Relaxed point defects in Sr9Sn3O2 (P-3m1)

Each is one defect in a periodic cell, named by the atoms that it adds and removes. Nearby atoms may have rearranged, and its site needn't be the most stable one. Unless it was free, the lattice is the bulk crystal's, which may come from another functional.

One O vacancy (O7Sn12Sr36), relaxed in r2SCAN:
55
Lattice="-7.3854 0 9.0531 -7.3854 0 -9.0531 0 -12.7919 0" pbc="T T T"
Sn -7.396 -4.246 -6.057
Sr -9.296 -1.092 -6.085
Sr -5.501 -1.11 -6.101
Sr -7.378 -10.692 -6.026
Sr -5.518 -7.452 -6.043
Sr -9.23 -7.45 -6.019
Sr -9.264 -11.689 -2.956
Sr -5.477 -11.72 -2.974
Sr -11.082 -8.57 -2.965
Sr -3.696 -8.572 -2.964
Sn -7.375 -8.537 -2.987
Sr -9.193 -5.294 -2.952
Sr -5.588 -5.293 -2.961
Sr -7.391 -2.174 -2.967
Sn -11.065 -2.139 -3.009
Sn -3.682 -2.143 -3.008
O -11.066 -10.672 -1.485
O -3.705 -10.672 -1.483
O -7.383 -4.258 -1.478
Sr -12.882 -9.648 -0.045
Sr -9.231 -9.589 0.005
Sr -5.568 -9.599 -0.014
Sr -1.922 -9.632 -0.022
Sn -11.073 -6.388 -0.006
Sr -7.387 -6.399 -0.001
Sn -3.702 -6.388 -0.012
Sr -12.912 -3.182 -0.02
Sr -9.215 -3.196 0.005
Sr -5.542 -3.209 -0.008
Sr -1.85 -3.176 -0.01
Sr -11.06 -0.014 -0.002
Sn -7.386 -0.007 -0.006
Sr -3.711 -0.014 -0.002
O -7.39 -8.532 1.471
O -11.077 -2.135 1.468
O -3.703 -2.134 1.467
Sr -5.58 -7.499 2.948
Sr -11.076 -4.218 2.946
Sr -3.686 -4.219 2.946
Sn -11.075 -10.667 3.003
Sn -3.717 -10.667 3.003
Sr -7.381 -10.62 2.963
Sr -9.173 -7.497 2.969
Sn -7.396 -4.259 2.996
Sr -9.286 -1.09 2.968
Sr -5.511 -1.11 2.951
Sn -7.372 -8.535 6.036
Sr -9.263 -11.699 6.083
Sr -5.479 -11.721 6.058
Sr -9.196 -5.291 6.069
Sr -5.583 -5.293 6.061
Sr -7.384 -2.171 6.081
O -7.384 -4.249 7.559
Sr -7.385 -6.324 9.01
Sn -7.385 -0.015 9.042
